Relaxed structures from a DFT study of Sb on Si's site at the single Shockley stacking fault (4,2) on (0001) in SiC (P63mc)

They can include metastable forms and reference structures, such as a clean host or a free molecule. Learned potentials proposed many of the starting structures, and made any amorphous part.

A guest at one site (C144SbSi143, charge +1), relaxed in r2SCAN:
288
Lattice="9.2357 -5.3322 0 0 10.6644 0 -1.5393 -0.8887 30.214" pbc="T T T"
Si 4.618 -2.667 0.01
Si 7.696 -2.666 0.01
Si 0 -0.001 0.01
Si 3.079 -0.001 0.01
Si 6.157 0 0.01
Si 1.54 2.666 0.01
Si 4.619 2.666 0.01
Si 7.697 2.666 0.01
Si 0 5.331 0.01
Si 3.079 5.331 0.01
Si 6.158 5.332 0.01
Si 1.54 7.997 0.01
C 4.618 -2.667 1.899
C 7.697 -2.667 1.899
C 0 -0.001 1.899
C 3.079 -0.001 1.899
C 6.157 0 1.899
C 1.54 2.666 1.899
C 4.618 2.666 1.899
C 7.697 2.666 1.899
C 0 5.331 1.899
C 3.079 5.331 1.899
C 6.158 5.332 1.899
C 1.54 7.998 1.899
Si 6.157 -3.555 2.524
Si 1.54 -0.889 2.524
Si 4.618 -0.889 2.524
Si 7.697 -0.889 2.524
Si 0 1.777 2.524
Si 3.079 1.777 2.524
Si 6.158 1.777 2.524
Si 1.54 4.443 2.524
Si 4.618 4.443 2.524
Si 7.697 4.443 2.524
Si 0 7.109 2.524
Si 3.079 7.109 2.524
C 6.158 -3.555 4.409
C 1.54 -0.889 4.409
C 4.618 -0.889 4.409
C 7.697 -0.889 4.409
C 0 1.777 4.409
C 3.079 1.777 4.409
C 6.158 1.777 4.409
C 1.54 4.443 4.409
C 4.618 4.443 4.409
C 7.697 4.443 4.409
C 0 7.109 4.409
C 3.079 7.109 4.409
Si 7.697 -4.444 5.034
Si 3.079 -1.778 5.034
Si 6.158 -1.778 5.034
Si 1.54 0.888 5.034
Si 4.618 0.888 5.034
Si 7.697 0.888 5.034
Si 0 3.554 5.034
Si 3.079 3.554 5.034
Si 6.158 3.554 5.034
Si 1.54 6.22 5.034
Si 4.618 6.22 5.034
Si 0 8.887 5.034
C 7.697 -4.444 6.921
C 3.079 -1.778 6.921
C 6.157 -1.778 6.921
C 1.54 0.888 6.921
C 4.618 0.888 6.921
C 7.697 0.888 6.921
C 0 3.554 6.921
C 3.079 3.554 6.921
C 6.158 3.554 6.921
C 1.54 6.22 6.921
C 4.618 6.22 6.921
C 0 8.887 6.921
Si 4.618 -2.666 7.549
Si 7.697 -2.667 7.549
Si 0 0 7.549
Si 3.079 0 7.549
Si 6.158 0 7.549
Si 1.54 2.665 7.549
Si 4.618 2.666 7.549
Si 7.697 2.666 7.549
Si 0 5.332 7.549
Si 3.079 5.332 7.549
Si 6.158 5.332 7.549
Si 1.54 7.998 7.549
C 4.618 -2.666 9.443
C 7.697 -2.667 9.443
C 0 0 9.444
C 3.079 0 9.443
C 6.157 0 9.443
C 1.54 2.665 9.443
C 4.619 2.666 9.443
C 7.697 2.666 9.443
C 0 5.331 9.443
C 3.079 5.332 9.443
C 6.158 5.332 9.443
C 1.539 7.998 9.443
Si 7.697 -4.444 10.063
Si 3.078 -1.778 10.062
Si 6.158 -1.778 10.061
Si 1.54 0.888 10.063
Si 4.618 0.888 10.061
Si 7.697 0.888 10.061
Si 0 3.554 10.062
Si 3.079 3.554 10.061
Si 6.158 3.555 10.062
Si 1.54 6.221 10.061
Si 4.618 6.22 10.061
Si 0 8.887 10.063
C 7.697 -4.444 11.955
C 3.078 -1.778 11.954
C 6.158 -1.778 11.952
C 1.54 0.888 11.955
C 4.618 0.888 11.952
C 7.697 0.889 11.952
C 0 3.554 11.954
C 3.078 3.554 11.952
C 6.158 3.555 11.954
C 1.54 6.221 11.952
C 4.619 6.22 11.952
C 0 8.887 11.955
Si 6.157 -3.555 12.572
Si 1.539 -0.889 12.575
Si 4.619 -0.89 12.571
Si 7.697 -0.888 12.571
Si 0 1.776 12.575
Si 3.079 1.777 12.572
Si 6.156 1.776 12.571
Si 1.54 4.444 12.571
Si 4.617 4.442 12.571
Si 7.698 4.443 12.575
Si 0 7.109 12.572
Si 3.08 7.109 12.571
C 6.157 -3.555 14.467
C 1.54 -0.889 14.472
C 4.621 -0.891 14.464
C 7.697 -0.886 14.464
C 0 1.777 14.472
C 3.079 1.777 14.467
C 6.155 1.776 14.464
C 1.539 4.446 14.464
C 4.616 4.441 14.464
C 7.697 4.443 14.472
C 0 7.109 14.467
C 3.082 7.108 14.464
Si 4.619 -2.667 15.086
Si 7.695 -2.66 15.08
Si 0 -0.001 15.091
Si 3.085 -0.002 15.08
Si 6.158 -0.001 15.084
Si 1.541 2.672 15.08
Si 4.618 2.665 15.086
Si 7.692 2.661 15.08
Si 0 5.332 15.086
Si 3.079 5.332 15.084
Si 6.151 5.33 15.08
Si 1.544 7.993 15.08
C 4.617 -2.666 16.983
C 7.693 -2.655 16.972
C 0.001 -0.001 17.011
C 3.091 -0.003 16.972
C 6.158 -0.001 16.979
C 1.543 2.677 16.972
C 4.619 2.666 16.983
C 7.689 2.657 16.972
C 0.001 5.33 16.983
C 3.079 5.332 16.979
C 6.146 5.329 16.972
C 1.548 7.989 16.972
Si 7.666 -4.427 17.567
Si 3.08 -1.778 17.606
Si 6.152 -1.772 17.608
Si 1.57 0.906 17.567
Si 4.627 0.89 17.608
Si 7.695 0.88 17.608
Si 0.001 3.555 17.606
Si 3.085 3.56 17.608
Si 6.157 3.554 17.606
Si 1.542 6.212 17.608
Si 4.61 6.222 17.608
Si 0.001 8.851 17.567
C 7.559 -4.364 19.459
C 3.073 -1.775 19.51
C 6.14 -1.762 19.51
C 4.641 0.896 19.51
C 7.692 0.864 19.51
C 1.678 0.968 19.459
C 0.001 3.547 19.51
C 3.097 3.57 19.51
C 6.164 3.558 19.51
C 1.545 6.197 19.51
C 4.595 6.228 19.51
C 0.001 8.727 19.459
Si 4.614 -2.665 20.143
Si 7.67 -2.617 20.145
Sb 0.001 -0.001 20.147
Si 3.136 -0.003 20.145
Si 6.158 -0.001 20.143
Si 7.667 2.617 20.145
Si 1.567 2.715 20.145
Si 4.622 2.668 20.143
Si 0.001 5.327 20.143
Si 3.079 5.332 20.143
Si 6.101 5.33 20.145
Si 1.57 7.949 20.145
C 4.618 -2.667 22.03
C 7.697 -2.667 22.031
C 3.079 -0.001 22.031
C 6.158 -0.001 22.03
C 1.54 2.665 22.031
C 4.619 2.665 22.03
C 7.697 2.665 22.031
C 0.001 5.331 22.03
C 3.079 5.331 22.03
C 6.158 5.331 22.031
C 1.54 7.998 22.031
C 0.001 -0.001 22.204
Si 6.155 -3.554 22.674
Si 1.572 -0.908 22.717
Si 4.623 -0.891 22.674
Si 7.696 -0.884 22.674
Si 0.001 1.814 22.717
Si 3.082 1.778 22.674
Si 6.154 1.773 22.674
Si 1.541 4.448 22.674
Si 4.613 4.441 22.674
Si 7.664 4.424 22.717
Si 0.001 7.106 22.674
Si 3.083 7.105 22.674
C 6.159 -3.556 24.562
C 1.549 -0.895 24.586
C 4.619 -0.89 24.561
C 7.697 -0.888 24.561
C 0.001 1.788 24.586
C 3.078 1.776 24.563
C 6.157 1.776 24.561
C 1.54 4.444 24.561
C 4.617 4.443 24.561
C 7.687 4.437 24.586
C 0.001 7.11 24.563
C 3.08 7.108 24.561
Si 4.618 -2.667 25.194
Si 7.692 -2.661 25.204
Si 0.001 -0.001 25.204
Si 3.086 0.001 25.204
Si 6.158 -0.001 25.194
Si 1.545 2.671 25.204
Si 4.618 2.665 25.194
Si 7.695 2.658 25.204
Si 0.001 5.331 25.194
Si 3.079 5.331 25.194
Si 6.15 5.333 25.204
Si 1.542 7.991 25.204
C 4.618 -2.666 27.075
C 7.694 -2.665 27.081
C 0.001 -0.001 27.08
C 3.082 0.001 27.081
C 6.158 -0.001 27.075
C 1.542 2.667 27.081
C 4.619 2.666 27.075
C 7.697 2.663 27.081
C 0.001 5.331 27.075
C 3.079 5.332 27.075
C 6.155 5.333 27.081
C 1.54 7.995 27.081
Si 7.695 -4.443 27.711
Si 3.079 -1.778 27.709
Si 6.156 -1.777 27.71
Si 1.541 0.889 27.711
Si 4.62 0.889 27.71
Si 7.697 0.886 27.71
Si 0 3.555 27.709
Si 3.081 3.555 27.71
Si 6.157 3.554 27.709
Si 1.54 6.218 27.71
Si 4.616 6.221 27.71
Si 0 8.885 27.711
C 7.697 -4.444 29.591
C 3.079 -1.778 29.59
C 6.157 -1.778 29.59
C 1.54 0.888 29.591
C 4.619 0.889 29.59
C 7.697 0.887 29.59
C 0 3.554 29.59
C 3.08 3.555 29.59
C 6.158 3.554 29.59
C 1.54 6.219 29.59
C 4.617 6.221 29.59
C 0 8.886 29.591

A guest at one site (C144SbSi143, charge +1), relaxed in r2SCAN:
288
Lattice="9.2357 -5.3322 0 0 10.6644 0 -1.5393 -0.8887 30.214" pbc="T T T"
C 3.078 -0.159 1.837
C 1.401 2.745 1.837
C 4.756 2.745 1.837
C 4.623 -2.69 1.887
C 7.673 -2.659 1.887
C 0.006 0.003 1.888
C 6.151 0.003 1.888
C 7.719 2.673 1.887
C -0.018 5.348 1.887
C 3.078 5.325 1.888
C 6.175 5.348 1.887
C 1.534 7.974 1.887
Si 6.157 -3.555 2.522
Si 1.509 -0.937 2.522
Si 4.648 -0.937 2.522
Si 7.692 -0.887 2.52
Si -0.057 1.775 2.522
Sb 3.078 1.777 2.527
Si 6.214 1.775 2.522
Si 7.7 4.446 2.52
Si 1.513 4.493 2.522
Si 4.644 4.493 2.522
Si 0 7.109 2.522
Si 3.078 7.105 2.52
C 6.157 -3.555 4.41
C 1.539 -0.889 4.41
C 4.618 -0.889 4.41
C 7.696 -0.889 4.408
C 0 1.777 4.41
C 6.157 1.777 4.41
C 1.539 4.444 4.41
C 4.617 4.444 4.41
C 7.696 4.443 4.408
C 0 7.109 4.41
C 3.078 7.109 4.408
C 3.078 1.777 4.586
Si 7.691 -4.446 5.048
Si 3.078 -1.781 5.046
Si 6.162 -1.781 5.048
Si 7.701 0.886 5.048
Si -0.003 3.556 5.046
Si 6.16 3.556 5.046
Si 1.539 6.226 5.048
Si 4.618 6.226 5.048
Si -0.005 8.884 5.048
Si 1.506 0.869 5.092
Si 4.651 0.869 5.092
Si 3.078 3.593 5.092
C 7.695 -4.445 6.929
C 3.078 -1.777 6.928
C 6.159 -1.778 6.929
C 7.697 0.887 6.929
C 0 3.554 6.928
C 6.156 3.554 6.928
C 1.54 6.222 6.929
C 4.617 6.222 6.929
C -0.002 8.887 6.929
C 1.529 0.883 6.955
C 4.628 0.883 6.955
C 3.078 3.566 6.955
Si 4.619 -2.665 7.568
Si 7.696 -2.668 7.568
Si -0.009 -0.005 7.58
Si 3.078 -0.005 7.578
Si 6.166 -0.005 7.58
Si 1.535 2.668 7.578
Si 4.622 2.668 7.578
Si 7.696 2.664 7.568
Si 0.001 5.333 7.568
Si 3.078 5.343 7.58
Si 6.155 5.333 7.568
Si 1.538 7.999 7.568
C 4.618 -2.665 9.455
C 7.697 -2.667 9.455
C -0.004 -0.002 9.462
C 3.078 -0.001 9.46
C 6.161 -0.002 9.462
C 1.538 2.666 9.46
C 4.618 2.666 9.46
C 7.696 2.665 9.455
C 0.001 5.332 9.455
C 3.078 5.336 9.462
C 6.156 5.332 9.455
C 1.539 7.999 9.455
Si 7.694 -4.444 10.088
Si 3.078 -1.779 10.087
Si 6.158 -1.779 10.088
Si 1.538 0.888 10.088
Si 4.619 0.888 10.088
Si 7.698 0.888 10.088
Si -0.001 3.555 10.087
Si 3.078 3.556 10.088
Si 6.158 3.555 10.087
Si 1.538 6.223 10.088
Si 4.619 6.223 10.088
Si -0.001 8.885 10.088
C 7.695 -4.443 11.969
C 3.078 -1.778 11.968
C 6.157 -1.778 11.969
C 1.539 0.888 11.969
C 4.618 0.888 11.969
C 7.697 0.889 11.969
C -0.001 3.555 11.968
C 3.078 3.555 11.969
C 6.158 3.555 11.968
C 1.538 6.221 11.969
C 4.618 6.221 11.969
C 0 8.886 11.969
Si 6.157 -3.555 12.599
Si 1.539 -0.889 12.598
Si 4.618 -0.889 12.598
Si 7.696 -0.889 12.598
Si -0.001 1.777 12.598
Si 3.078 1.777 12.598
Si 6.157 1.777 12.598
Si 1.539 4.444 12.598
Si 4.618 4.444 12.598
Si 7.696 4.443 12.598
Si 0 7.109 12.599
Si 3.078 7.109 12.598
C 6.157 -3.555 14.482
C 1.539 -0.889 14.481
C 4.618 -0.889 14.481
C 7.696 -0.889 14.482
C 0 1.777 14.481
C 3.078 1.777 14.481
C 6.157 1.777 14.481
C 1.539 4.443 14.481
C 4.618 4.443 14.481
C 7.696 4.443 14.482
C 0 7.109 14.482
C 3.078 7.109 14.482
Si 4.618 -2.666 15.108
Si 7.696 -2.666 15.108
Si 0 0 15.108
Si 3.078 0 15.108
Si 6.157 0 15.108
Si 1.539 2.666 15.108
Si 4.618 2.666 15.108
Si 7.696 2.666 15.108
Si 0 5.332 15.108
Si 3.079 5.332 15.108
Si 6.157 5.332 15.108
Si 1.539 7.998 15.108
C 4.618 -2.666 16.993
C 7.696 -2.666 16.993
C 0 0 16.993
C 3.079 0 16.993
C 6.157 0 16.993
C 1.539 2.666 16.993
C 4.618 2.666 16.993
C 7.696 2.666 16.993
C 0 5.332 16.993
C 3.079 5.332 16.993
C 6.157 5.332 16.993
C 1.539 7.998 16.993
Si 7.696 -4.444 17.623
Si 3.079 -1.778 17.623
Si 6.157 -1.778 17.623
Si 1.539 0.889 17.623
Si 4.618 0.888 17.623
Si 7.696 0.888 17.623
Si 0 3.555 17.623
Si 3.078 3.555 17.623
Si 6.157 3.555 17.623
Si 1.539 6.221 17.623
Si 4.618 6.221 17.623
Si 0 8.887 17.623
C 7.697 -4.444 19.516
C 3.079 -1.777 19.516
C 6.157 -1.778 19.515
C 1.539 0.888 19.516
C 4.618 0.888 19.515
C 7.696 0.888 19.516
C 0 3.555 19.516
C 3.078 3.555 19.515
C 6.157 3.554 19.516
C 1.539 6.221 19.515
C 4.618 6.221 19.516
C 0 8.887 19.516
Si 4.618 -2.666 20.136
Si 7.697 -2.666 20.136
Si 0 0 20.136
Si 3.079 0 20.136
Si 6.157 0 20.136
Si 1.539 2.666 20.136
Si 4.618 2.666 20.136
Si 7.696 2.666 20.136
Si 0 5.332 20.136
Si 3.078 5.332 20.136
Si 6.157 5.332 20.136
Si 1.539 7.998 20.136
C 4.618 -2.666 22.025
C 7.697 -2.667 22.025
C 0 0 22.025
C 3.078 0 22.025
C 6.157 0 22.025
C 1.539 2.666 22.025
C 4.618 2.666 22.025
C 7.696 2.666 22.025
C 0 5.332 22.025
C 3.078 5.332 22.025
C 6.157 5.332 22.025
C 1.539 7.998 22.025
Si 6.157 -3.555 22.65
Si 1.539 -0.889 22.652
Si 4.618 -0.889 22.651
Si 7.697 -0.889 22.65
Si 0 1.777 22.652
Si 3.078 1.777 22.652
Si 6.157 1.777 22.65
Si 1.539 4.443 22.651
Si 4.618 4.443 22.65
Si 7.697 4.443 22.651
Si 0 7.11 22.65
Si 3.079 7.11 22.65
C 6.158 -3.556 24.546
C 1.539 -0.889 24.549
C 4.617 -0.889 24.548
C 7.697 -0.889 24.546
C 0 1.777 24.549
C 3.078 1.777 24.549
C 6.157 1.777 24.546
C 1.539 4.443 24.548
C 4.617 4.443 24.546
C 7.697 4.444 24.548
C 0 7.11 24.546
C 3.079 7.11 24.546
Si 4.619 -2.667 25.163
Si 7.696 -2.666 25.164
Si 0.001 0 25.166
Si 3.078 0 25.166
Si 6.158 -0.001 25.163
Si 1.539 2.665 25.166
Si 4.618 2.666 25.164
Si 7.695 2.665 25.163
Si 0 5.333 25.163
Si 3.078 5.333 25.163
Si 6.156 5.331 25.163
Si 1.539 7.998 25.164
C 4.621 -2.668 27.055
C 7.696 -2.666 27.058
C 0 0 27.063
C 3.079 0 27.063
C 6.16 -0.002 27.055
C 1.539 2.666 27.063
C 4.618 2.666 27.058
C 7.694 2.665 27.055
C 0 5.335 27.055
C 3.078 5.335 27.055
C 6.155 5.33 27.055
C 1.539 7.998 27.058
Si 7.69 -4.445 27.671
Si 3.083 -1.782 27.671
Si 6.158 -1.778 27.678
Si 1.539 0.888 27.682
Si 4.624 0.887 27.671
Si 7.696 0.888 27.676
Si -0.002 3.561 27.671
Si 3.08 3.561 27.671
Si 6.157 3.554 27.678
Si 1.539 6.221 27.678
Si 4.618 6.221 27.676
Si -0.004 8.882 27.671
C 7.685 -4.446 29.564
C 3.087 -1.786 29.564
C 6.156 -1.777 29.575
C 1.539 0.888 29.603
C 4.629 0.886 29.563
C 7.696 0.888 29.57
C -0.004 3.566 29.563
C 3.082 3.566 29.564
C 6.158 3.555 29.575
C 1.539 6.22 29.575
C 4.618 6.221 29.57
C -0.008 8.878 29.564
Si 6.149 -3.553 30.2
Si 1.539 -0.924 30.159
Si 4.618 -0.889 30.198
Si 7.69 -0.883 30.2
Si -0.03 1.795 30.159
Si 3.109 1.795 30.159
Si 6.165 1.779 30.2
Si 1.539 4.444 30.198
Si 4.624 4.449 30.2
Si 7.696 4.443 30.198
Si -0.002 7.101 30.2
Si 3.081 7.101 30.2

A guest at one site (C144SbSi143, charge +1), relaxed in r2SCAN:
288
Lattice="9.2357 -5.3322 0 0 10.6644 0 -1.5393 -0.8887 30.214" pbc="T T T"
Si 4.625 -2.669 0.003
Si 7.671 -2.615 0.003
Sb 0 0.001 0.003
Si 3.135 -0.002 0.003
Si 6.158 0.001 0.001
Si 7.666 2.619 0.003
Si 1.566 2.717 0.003
Si 4.612 2.663 0.003
Si 0 5.34 0.003
Si 3.079 5.333 0.001
Si 6.101 5.33 0.003
Si 1.57 7.951 0.003
C 4.621 -2.667 1.896
C 7.699 -2.664 1.896
C 3.079 -0.002 1.896
C 6.158 0.001 1.896
C 1.537 2.668 1.896
C 4.616 2.665 1.896
C 7.695 2.668 1.896
C 0 5.336 1.896
C 3.079 5.333 1.896
C 6.158 5.33 1.896
C 1.542 8.001 1.896
C 0 0.001 2.069
Si 6.157 -3.554 2.531
Si 4.624 -0.892 2.532
Si 7.697 -0.882 2.532
Si 3.079 1.778 2.531
Si 6.152 1.775 2.532
Si 4.613 4.44 2.532
Si 1.539 4.451 2.532
Si 0 7.11 2.531
Si 3.085 7.107 2.532
Si 1.573 -0.907 2.578
Si 0 1.816 2.578
Si 7.663 4.425 2.578
C 6.159 -3.555 4.413
C 1.549 -0.894 4.441
C 4.619 -0.89 4.414
C 7.698 -0.886 4.414
C 0 1.789 4.441
C 3.078 1.777 4.413
C 6.156 1.778 4.414
C 1.539 4.446 4.414
C 4.617 4.443 4.414
C 7.687 4.439 4.441
C 0 7.112 4.413
C 3.081 7.11 4.414
Si 6.159 -1.777 5.048
Si 4.618 0.888 5.048
Si 7.696 0.891 5.048
Si 3.077 3.556 5.048
Si 1.541 6.223 5.048
Si 4.619 6.22 5.048
Si 7.693 -4.441 5.059
Si 3.088 -1.782 5.061
Si 1.544 0.892 5.059
Si 6.148 3.55 5.061
Si 0 3.566 5.061
Si 0 8.883 5.059
C 7.696 -4.442 6.935
C 3.083 -1.779 6.937
C 6.158 -1.777 6.929
C 1.541 0.89 6.935
C 4.617 0.889 6.929
C 7.697 0.89 6.929
C 0 3.56 6.937
C 3.078 3.555 6.929
C 6.153 3.553 6.937
C 1.54 6.222 6.929
C 4.619 6.221 6.929
C 0 8.887 6.935
Si 4.621 -2.667 7.569
Si 7.697 -2.664 7.569
Si 0 0.001 7.57
Si 3.08 0 7.569
Si 6.157 0.001 7.565
Si 1.54 2.668 7.569
Si 4.615 2.665 7.569
Si 7.695 2.666 7.569
Si 0 5.336 7.569
Si 3.079 5.333 7.565
Si 6.156 5.332 7.569
Si 1.541 7.998 7.569
C 4.62 -2.666 9.455
C 7.697 -2.665 9.455
C 0 0 9.456
C 3.079 0 9.455
C 6.157 0 9.453
C 1.54 2.667 9.455
C 4.617 2.666 9.455
C 7.696 2.666 9.455
C 0 5.334 9.455
C 3.079 5.333 9.453
C 6.157 5.332 9.455
C 1.54 7.999 9.455
Si 7.696 -4.443 10.083
Si 3.08 -1.777 10.083
Si 6.158 -1.777 10.083
Si 1.54 0.889 10.083
Si 4.618 0.889 10.083
Si 7.696 0.889 10.083
Si 0 3.556 10.083
Si 3.079 3.556 10.083
Si 6.157 3.555 10.083
Si 1.54 6.222 10.083
Si 4.618 6.221 10.083
Si 0 8.887 10.083
C 7.697 -4.443 11.966
C 3.079 -1.777 11.966
C 6.158 -1.777 11.966
C 1.54 0.889 11.966
C 4.618 0.889 11.966
C 7.697 0.889 11.966
C 0 3.556 11.966
C 3.079 3.555 11.966
C 6.157 3.555 11.966
C 1.54 6.221 11.966
C 4.618 6.221 11.966
C 0 8.887 11.966
Si 6.157 -3.554 12.593
Si 1.54 -0.888 12.593
Si 4.618 -0.888 12.593
Si 7.697 -0.888 12.593
Si 0 1.778 12.593
Si 3.079 1.778 12.593
Si 6.157 1.778 12.593
Si 1.54 4.444 12.593
Si 4.618 4.444 12.593
Si 7.697 4.444 12.593
Si 0 7.11 12.593
Si 3.079 7.11 12.593
C 6.157 -3.554 14.479
C 1.54 -0.888 14.479
C 4.618 -0.888 14.479
C 7.697 -0.888 14.479
C 0 1.778 14.479
C 3.079 1.778 14.479
C 6.158 1.778 14.479
C 1.54 4.444 14.479
C 4.618 4.444 14.479
C 7.697 4.444 14.479
C 0 7.11 14.479
C 3.079 7.11 14.479
Si 4.618 -2.666 15.103
Si 7.697 -2.666 15.103
Si 0 0 15.103
Si 3.079 0 15.103
Si 6.158 0 15.103
Si 1.54 2.666 15.103
Si 4.618 2.667 15.103
Si 7.697 2.667 15.103
Si 0 5.333 15.103
Si 3.079 5.333 15.104
Si 6.158 5.333 15.103
Si 1.54 7.999 15.103
C 4.618 -2.666 16.991
C 7.697 -2.666 16.99
C 0 0 16.991
C 3.079 0 16.99
C 6.158 0 16.991
C 1.54 2.666 16.99
C 4.618 2.667 16.99
C 7.697 2.667 16.991
C 0 5.333 16.991
C 3.079 5.333 16.991
C 6.158 5.333 16.991
C 1.54 7.999 16.99
Si 7.697 -4.443 17.618
Si 3.079 -1.777 17.618
Si 6.158 -1.777 17.618
Si 1.54 0.889 17.618
Si 4.618 0.889 17.618
Si 7.697 0.889 17.618
Si 0 3.555 17.618
Si 3.079 3.555 17.618
Si 6.158 3.555 17.618
Si 1.54 6.221 17.618
Si 4.618 6.221 17.618
Si 0.001 8.887 17.618
C 7.697 -4.443 19.513
C 3.079 -1.777 19.513
C 6.158 -1.777 19.513
C 1.54 0.889 19.513
C 4.618 0.889 19.513
C 7.697 0.889 19.513
C 0 3.555 19.513
C 3.079 3.555 19.513
C 6.157 3.555 19.513
C 1.54 6.221 19.513
C 4.618 6.221 19.513
C 0.001 8.887 19.513
Si 4.619 -2.665 20.131
Si 7.697 -2.665 20.132
Si 0.001 0 20.131
Si 3.079 0 20.131
Si 6.157 0.001 20.131
Si 1.539 2.667 20.131
Si 4.618 2.666 20.132
Si 7.697 2.666 20.131
Si 0.001 5.333 20.131
Si 3.079 5.332 20.131
Si 6.158 5.333 20.131
Si 1.54 7.999 20.132
C 4.619 -2.665 22.022
C 7.697 -2.665 22.023
C 0 0 22.023
C 3.079 -0.001 22.022
C 6.157 0.001 22.022
C 1.539 2.667 22.022
C 4.617 2.666 22.023
C 7.697 2.666 22.023
C 0.001 5.333 22.022
C 3.079 5.332 22.022
C 6.158 5.333 22.023
C 1.541 7.998 22.023
Si 6.158 -3.554 22.646
Si 1.54 -0.889 22.646
Si 4.618 -0.888 22.648
Si 7.697 -0.885 22.645
Si 0 1.778 22.646
Si 3.077 1.776 22.645
Si 6.157 1.778 22.646
Si 1.54 4.444 22.648
Si 4.618 4.444 22.646
Si 7.697 4.444 22.646
Si 0.001 7.11 22.646
Si 3.081 7.109 22.645
C 6.159 -3.553 24.545
C 1.54 -0.89 24.545
C 4.618 -0.888 24.548
C 7.697 -0.882 24.542
C -0.001 1.779 24.545
C 3.073 1.774 24.542
C 6.156 1.779 24.545
C 1.54 4.444 24.548
C 4.618 4.442 24.545
C 7.697 4.444 24.546
C 0.002 7.111 24.545
C 3.085 7.107 24.542
Si 4.62 -2.666 25.164
Si 7.697 -2.656 25.152
Si 0.001 0.001 25.158
Si 3.077 -0.001 25.164
Si 6.157 0.003 25.164
Si 1.538 2.666 25.164
Si 4.61 2.662 25.152
Si 7.697 2.666 25.158
Si 0.001 5.335 25.164
Si 3.081 5.331 25.164
Si 6.157 5.333 25.158
Si 1.548 7.994 25.152
C 7.697 -2.645 27.042
C 4.6 2.656 27.042
C 1.558 7.988 27.042
C 4.624 -2.667 27.06
C 0 0 27.06
C 3.075 -0.003 27.06
C 6.156 0.006 27.06
C 1.534 2.665 27.06
C 7.697 2.668 27.06
C 0.002 5.338 27.06
C 3.083 5.329 27.06
C 6.158 5.332 27.06
Si 7.697 -4.412 27.634
Si 6.131 3.54 27.634
Si 0.027 8.872 27.634
Si 3.087 -1.78 27.68
Si 6.156 -1.768 27.68
Si 1.54 0.89 27.684
Si 4.611 0.884 27.68
Si 7.697 0.889 27.684
Si 0.002 3.564 27.68
Si 3.071 3.552 27.68
Si 1.547 6.216 27.68
Si 4.618 6.222 27.684
C 7.697 -4.282 29.52
C 6.018 3.475 29.52
C 0.14 8.807 29.52
C 3.103 -1.787 29.576
C 6.154 -1.751 29.576
C 1.533 0.885 29.582
C 4.598 0.874 29.576
C 7.697 0.897 29.582
C 3.055 3.545 29.576
C 0.004 3.581 29.576
C 1.56 6.206 29.576
C 4.625 6.217 29.582
